Relaxed structures from a DFT study of HfO2 (P21/c); baddeleyite structure, axes a < b < c, β = 100°, in shear on (110) along [001]

They can include metastable forms, forms that only their symmetry keeps from distorting, and reference structures, such as a clean host or a free molecule. Many lattices were held, and may come from another functional.

The crystal (HfO2), relaxed in r2SCAN with its shear strain held at 1.4% and its other strains free:
{"group": "P-1", "cell": {"a": 5.094, "b": 5.184, "c": 5.28, "alpha": 89.49, "beta": 81.09, "gamma": 89.98}, "sites": [["Hf", "2i", 0.2759, 0.9579, 0.7916], ["Hf", "2i", 0.2771, 0.5407, 0.2918], ["O", "2i", 0.0721, 0.8367, 0.1578], ["O", "2i", 0.0721, 0.6633, 0.6576], ["O", "2i", 0.4473, 0.2584, 0.0207], ["O", "2i", 0.4478, 0.2418, 0.5209]]}

The crystal (HfO2), relaxed in r2SCAN with its shear strain held at 3.5% and its other strains free:
{"group": "P-1", "cell": {"a": 5.07, "b": 5.195, "c": 5.273, "alpha": 88.75, "beta": 82.01, "gamma": 89.99}, "sites": [["Hf", "2i", 0.2749, 0.9578, 0.7909], ["Hf", "2i", 0.2777, 0.539, 0.291], ["O", "2i", 0.0746, 0.6601, 0.6593], ["O", "2i", 0.0747, 0.84, 0.1597], ["O", "2i", 0.4466, 0.2593, 0.0204], ["O", "2i", 0.4478, 0.2411, 0.5212]]}

The crystal (HfO2), relaxed in r2SCAN with its shear strain held at 7% and its other strains free:
{"group": "P-1", "cell": {"a": 5.037, "b": 5.214, "c": 5.264, "alpha": 92.49, "beta": 96.43, "gamma": 90.04}, "sites": [["Hf", "2i", 0.2728, 0.9578, 0.2103], ["Hf", "2i", 0.2787, 0.5362, 0.7108], ["O", "2i", 0.078, 0.6559, 0.3381], ["O", "2i", 0.0788, 0.8445, 0.8378], ["O", "2i", 0.4459, 0.2606, 0.9797], ["O", "2i", 0.4479, 0.2403, 0.4777]]}

The crystal (HfO2), relaxed in r2SCAN with its shear strain held at 10.5% and its other strains free:
{"group": "P-1", "cell": {"a": 5.012, "b": 5.232, "c": 5.259, "alpha": 93.74, "beta": 94.87, "gamma": 90.19}, "sites": [["Hf", "2i", 0.2698, 0.9585, 0.2114], ["Hf", "2i", 0.28, 0.5332, 0.7137], ["O", "2i", 0.0797, 0.6537, 0.3354], ["O", "2i", 0.0827, 0.8475, 0.8361], ["O", "2i", 0.4459, 0.2615, 0.9796], ["O", "2i", 0.4483, 0.2401, 0.4759]]}

The crystal (HfO2), relaxed in r2SCAN with its shear strain held at 14% and its other strains free:
{"group": "P-1", "cell": {"a": 5.012, "b": 5.233, "c": 5.309, "alpha": 95.14, "beta": 93.52, "gamma": 90.63}, "sites": [["Hf", "2i", 0.2631, 0.9609, 0.2107], ["Hf", "2i", 0.2828, 0.5279, 0.717], ["O", "2i", 0.0746, 0.664, 0.3422], ["O", "2i", 0.0807, 0.8385, 0.8438], ["O", "2i", 0.4479, 0.2606, 0.9742], ["O", "2i", 0.4482, 0.2427, 0.4679]]}

The crystal (HfO2), relaxed in r2SCAN with its shear strain held at 12.25% and its other strains free:
{"group": "P-1", "cell": {"a": 5.006, "b": 5.237, "c": 5.27, "alpha": 94.41, "beta": 94.15, "gamma": 90.35}, "sites": [["Hf", "2i", 0.2673, 0.9594, 0.2115], ["Hf", "2i", 0.281, 0.5311, 0.7153], ["O", "2i", 0.0788, 0.6556, 0.336], ["O", "2i", 0.0831, 0.8462, 0.8374], ["O", "2i", 0.4464, 0.2615, 0.9785], ["O", "2i", 0.4484, 0.2407, 0.4736]]}

The crystal (HfO2), relaxed in r2SCAN with its shear strain held at 14% and its other strains free:
{"group": "P-1", "cell": {"a": 5.076, "b": 5.107, "c": 5.394, "alpha": 94.27, "beta": 92.68, "gamma": 90.4}, "sites": [["Hf", "2i", 0.2505, 0.974, 0.2155], ["Hf", "2i", 0.2747, 0.5166, 0.7182], ["O", "2i", 0.0472, 0.783, 0.8943], ["O", "2i", 0.0492, 0.7153, 0.3965], ["O", "2i", 0.4568, 0.2516, 0.4468], ["O", "2i", 0.4594, 0.2505, 0.9504]]}

The crystal (HfO2), relaxed in r2SCAN with its shear strain held at 13.56% and its other strains free:
{"group": "P-1", "cell": {"a": 5.012, "b": 5.233, "c": 5.301, "alpha": 94.96, "beta": 93.68, "gamma": 90.54}, "sites": [["Hf", "2i", 0.2641, 0.9604, 0.2111], ["Hf", "2i", 0.2823, 0.5288, 0.7165], ["O", "2i", 0.0752, 0.6629, 0.3419], ["O", "2i", 0.0805, 0.8394, 0.8431], ["O", "2i", 0.4477, 0.2608, 0.975], ["O", "2i", 0.4485, 0.2422, 0.4691]]}

The crystal (HfO2), relaxed in r2SCAN with its shear strain held at 13.13% and its other strains free:
{"group": "P-1", "cell": {"a": 5.009, "b": 5.235, "c": 5.288, "alpha": 94.77, "beta": 93.83, "gamma": 90.48}, "sites": [["Hf", "2i", 0.2654, 0.96, 0.2112], ["Hf", "2i", 0.2818, 0.5297, 0.7161], ["O", "2i", 0.0768, 0.6597, 0.3392], ["O", "2i", 0.0818, 0.8425, 0.8406], ["O", "2i", 0.4471, 0.2611, 0.9765], ["O", "2i", 0.4484, 0.2416, 0.4709]]}

The crystal (HfO2), relaxed in PBEsol with its shear strain held at 1.4% and its other strains free:
{"group": "P-1", "cell": {"a": 5.079, "b": 5.185, "c": 5.259, "alpha": 89.51, "beta": 80.98, "gamma": 89.99}, "sites": [["Hf", "2i", 0.2768, 0.9569, 0.7916], ["Hf", "2i", 0.2779, 0.5417, 0.2917], ["O", "2i", 0.0736, 0.8407, 0.1611], ["O", "2i", 0.0736, 0.6593, 0.6609], ["O", "2i", 0.4466, 0.259, 0.0192], ["O", "2i", 0.4471, 0.2412, 0.5195]]}

The crystal (HfO2), relaxed in PBEsol with its shear strain held at 3.5% and its other strains free:
{"group": "P-1", "cell": {"a": 5.055, "b": 5.195, "c": 5.253, "alpha": 88.77, "beta": 81.91, "gamma": 89.97}, "sites": [["Hf", "2i", 0.2759, 0.9567, 0.7907], ["Hf", "2i", 0.2785, 0.54, 0.2909], ["O", "2i", 0.076, 0.8435, 0.1625], ["O", "2i", 0.0761, 0.6565, 0.6621], ["O", "2i", 0.4457, 0.2599, 0.0189], ["O", "2i", 0.4472, 0.2404, 0.5196]]}

The crystal (HfO2), relaxed in PBEsol with its shear strain held at 7% and its other strains free:
{"group": "P-1", "cell": {"a": 5.019, "b": 5.215, "c": 5.239, "alpha": 92.43, "beta": 96.49, "gamma": 90.0}, "sites": [["Hf", "2i", 0.274, 0.9567, 0.2107], ["Hf", "2i", 0.2793, 0.5373, 0.7111], ["O", "2i", 0.08, 0.6514, 0.3348], ["O", "2i", 0.0807, 0.8489, 0.8345], ["O", "2i", 0.4447, 0.2613, 0.9818], ["O", "2i", 0.4476, 0.2394, 0.4798]]}

The crystal (HfO2), relaxed in PBEsol with its shear strain held at 10.5% and its other strains free:
{"group": "P-1", "cell": {"a": 4.991, "b": 5.225, "c": 5.234, "alpha": 93.63, "beta": 90.1, "gamma": 94.87}, "sites": [["Hf", "2i", 0.2715, 0.2122, 0.9573], ["Hf", "2i", 0.2801, 0.714, 0.5345], ["O", "2i", 0.0827, 0.3311, 0.6477], ["O", "2i", 0.0852, 0.8318, 0.8533], ["O", "2i", 0.4445, 0.9825, 0.2624], ["O", "2i", 0.4484, 0.4789, 0.2388]]}

The crystal (HfO2), relaxed in PBEsol with its shear strain held at 14% and its other strains free:
{"group": "P-1", "cell": {"a": 4.974, "b": 5.215, "c": 5.253, "alpha": 94.84, "beta": 90.32, "gamma": 93.26}, "sites": [["Hf", "2i", 0.2678, 0.2135, 0.959], ["Hf", "2i", 0.2814, 0.7184, 0.5312], ["O", "2i", 0.0836, 0.326, 0.6456], ["O", "2i", 0.0895, 0.8293, 0.8566], ["O", "2i", 0.4449, 0.9828, 0.2628], ["O", "2i", 0.4492, 0.4774, 0.2392]]}

The crystal (HfO2), relaxed in PBEsol with its shear strain held at 12.25% and its other strains free:
{"group": "P-1", "cell": {"a": 4.981, "b": 5.22, "c": 5.244, "alpha": 94.23, "beta": 90.2, "gamma": 94.07}, "sites": [["Hf", "2i", 0.2698, 0.2129, 0.9581], ["Hf", "2i", 0.2808, 0.716, 0.5328], ["O", "2i", 0.0834, 0.3287, 0.6464], ["O", "2i", 0.0874, 0.8305, 0.8551], ["O", "2i", 0.4446, 0.9827, 0.2627], ["O", "2i", 0.4487, 0.4782, 0.2389]]}

The crystal (HfO2), relaxed in PBEsol with its shear strain held at 16.63% and its other strains free:
{"group": "P-1", "cell": {"a": 4.982, "b": 5.252, "c": 5.273, "alpha": 95.97, "beta": 92.36, "gamma": 90.79}, "sites": [["Hf", "2i", 0.2614, 0.9615, 0.2119], ["Hf", "2i", 0.2849, 0.5265, 0.7215], ["O", "2i", 0.0775, 0.656, 0.3316], ["O", "2i", 0.0877, 0.8478, 0.8365], ["O", "2i", 0.447, 0.2618, 0.9777], ["O", "2i", 0.4489, 0.2419, 0.4698]]}

The crystal (HfO2), relaxed in PBEsol with its shear strain held at 15.75% and its other strains free:
{"group": "P-1", "cell": {"a": 4.973, "b": 5.229, "c": 5.258, "alpha": 95.5, "beta": 90.54, "gamma": 92.53}, "sites": [["Hf", "2i", 0.2648, 0.2132, 0.9606], ["Hf", "2i", 0.2828, 0.7207, 0.5288], ["O", "2i", 0.0821, 0.3255, 0.6479], ["O", "2i", 0.0905, 0.8304, 0.8552], ["O", "2i", 0.4456, 0.9815, 0.2625], ["O", "2i", 0.4491, 0.4747, 0.2402]]}

The crystal (HfO2), relaxed in RPBE with its shear strain held at 1.4% and its other strains free:
{"group": "P-1", "cell": {"a": 5.186, "b": 5.24, "c": 5.395, "alpha": 89.47, "beta": 80.83, "gamma": 89.98}, "sites": [["Hf", "2i", 0.2742, 0.9563, 0.7913], ["Hf", "2i", 0.2757, 0.5422, 0.2916], ["O", "2i", 0.0662, 0.8258, 0.1482], ["O", "2i", 0.0664, 0.6741, 0.6479], ["O", "2i", 0.4502, 0.2574, 0.0257], ["O", "2i", 0.4503, 0.2429, 0.5258]]}

The crystal (HfO2), relaxed in RPBE with its shear strain held at 3.5% and its other strains free:
{"group": "P-1", "cell": {"a": 5.168, "b": 5.245, "c": 5.399, "alpha": 88.66, "beta": 81.69, "gamma": 90.0}, "sites": [["Hf", "2i", 0.2725, 0.9561, 0.7908], ["Hf", "2i", 0.2767, 0.54, 0.2912], ["O", "2i", 0.0672, 0.8261, 0.1478], ["O", "2i", 0.0674, 0.6738, 0.6472], ["O", "2i", 0.4499, 0.2429, 0.5272], ["O", "2i", 0.4502, 0.258, 0.0266]]}

The crystal (HfO2), relaxed in RPBE with its shear strain held at 7% and its other strains free:
{"group": "P-1", "cell": {"a": 5.145, "b": 5.249, "c": 5.417, "alpha": 92.67, "beta": 96.88, "gamma": 90.12}, "sites": [["Hf", "2i", 0.2685, 0.9565, 0.21], ["Hf", "2i", 0.2783, 0.5362, 0.7102], ["O", "2i", 0.0671, 0.6769, 0.3566], ["O", "2i", 0.0673, 0.8232, 0.8555], ["O", "2i", 0.4495, 0.2435, 0.4683], ["O", "2i", 0.4508, 0.2584, 0.9701]]}

The crystal (HfO2), relaxed in RPBE with its shear strain held at 8.75% and its other strains free:
{"group": "P-1", "cell": {"a": 5.139, "b": 5.249, "c": 5.433, "alpha": 93.34, "beta": 96.16, "gamma": 90.24}, "sites": [["Hf", "2i", 0.2655, 0.9572, 0.2102], ["Hf", "2i", 0.2792, 0.5338, 0.7112], ["O", "2i", 0.0663, 0.6797, 0.3594], ["O", "2i", 0.0668, 0.8204, 0.8581], ["O", "2i", 0.4491, 0.2444, 0.4646], ["O", "2i", 0.4518, 0.2583, 0.9672]]}

The crystal (HfO2), relaxed in RPBE with its shear strain held at 11.37% and its other strains free:
{"group": "P-1", "cell": {"a": 5.142, "b": 5.227, "c": 5.484, "alpha": 94.11, "beta": 94.88, "gamma": 90.58}, "sites": [["Hf", "2i", 0.2583, 0.9614, 0.2093], ["Hf", "2i", 0.2798, 0.5273, 0.7128], ["O", "2i", 0.0627, 0.6909, 0.3694], ["O", "2i", 0.0633, 0.8092, 0.8674], ["O", "2i", 0.447, 0.2482, 0.454], ["O", "2i", 0.454, 0.2564, 0.9582]]}

The crystal (HfO2), relaxed in RPBE with its shear strain held at 10.5% and its other strains free:
{"group": "P-1", "cell": {"a": 5.139, "b": 5.239, "c": 5.462, "alpha": 93.92, "beta": 95.37, "gamma": 90.43}, "sites": [["Hf", "2i", 0.2612, 0.9591, 0.2099], ["Hf", "2i", 0.2799, 0.5302, 0.7123], ["O", "2i", 0.0641, 0.6862, 0.3652], ["O", "2i", 0.0648, 0.814, 0.8635], ["O", "2i", 0.4482, 0.2464, 0.4586], ["O", "2i", 0.4532, 0.2575, 0.9621]]}
